Relaxed point defects in Ga2MoO6 (P42/mnm)

Each is one defect in a periodic cell, named by the atoms that it adds and removes. Nearby atoms may have rearranged, and its site needn't be the most stable one. Unless it was free, the lattice is the bulk crystal's, which may come from another functional.

One interstitial Si atom (Ga16Mo8O48Si, net moment 4 μB), relaxed in r2SCAN with the lattice free:
73
Lattice="9.1423 0.1952 0 4.473 -4.5459 8.9776 -0.393 -18.5739 17.955" pbc="T T T"
O 0.91 -0.923 1.455
O 5.545 -0.743 1.506
O 1.299 -3.163 3.094
O 5.89 -3.008 3.097
O 3.585 -3.678 4.501
O 8.108 -3.551 4.477
Mo 2.152 -2.398 4.508
O 3.137 -5.968 5.869
Ga 4.694 -4.369 5.931
O 10.428 -2.976 5.888
Ga 8.95 -4.443 5.954
O 5.936 -2.964 5.964
O 5.469 -5.4 7.449
O 9.961 -5.299 7.411
Ga 1.898 -7.066 7.509
Ga 6.977 -6.615 7.509
Mo 4.529 -8.873 8.889
O 5.828 -7.663 8.922
O 3.048 -6.019 8.922
Mo 4.347 -4.808 8.889
O 10.239 -7.674 9.005
O 7.779 -5.812 9.005
O 5.28 -10.028 10.439
O 3.493 -8.212 10.433
O 0.61 -10.109 10.494
O 8 -8.198 10.484
Ga 11.12 -6.839 10.495
Ga 6.898 -6.647 10.495
O 3.22 -10.785 11.677
O 1.139 -12.395 12.043
O 7.539 -10.573 12.043
Ga 4.271 -9.116 11.971
Ga 9.042 -8.933 11.99
O 3.386 -12.928 13.424
O 7.85 -12.839 13.414
O 5.293 -10.04 13.424
O 9.971 -9.934 13.414
Mo 11.099 -11.51 13.553
Mo 6.722 -11.263 13.553
O 5.679 -12.31 14.838
O 10.211 -12.259 14.847
O 12.142 -10.463 14.838
O 2.921 -15.251 14.865
O 7.412 -15.263 14.941
Ga 8.654 -13.858 14.909
Ga 4.399 -13.785 14.932
O 9.716 -14.514 16.421
O 7.88 -12.827 16.427
O 12.53 -12.734 16.388
O 5.242 -14.675 16.482
Ga 1.787 -16.235 16.554
Ga 6.695 -16.02 16.554
Mo 4.296 -18.409 17.924
O 5.6 -17.007 17.913
O 2.883 -15.248 17.914
Mo 13.33 -13.651 17.924
O 9.938 -16.753 18.146
O 7.686 -15.307 18.146
O 7.871 -17.486 19.417
Si 8.812 -16.03 19.408
O 3.4 -17.6 19.472
Ga 6.253 -16.066 19.451
Ga 11.372 -15.995 19.451
O 9.932 -16.73 20.654
Ga 8.881 -18.399 20.948
O 7.38 -19.805 21.05
Ga 4.11 -18.581 20.967
O 2.789 -19.96 21.052
O 9.714 -19.222 22.432
Mo 6.527 -20.57 22.463
O 5.095 -19.291 22.457
O 12.382 -22.092 25.398
O 7.714 -22.126 25.459
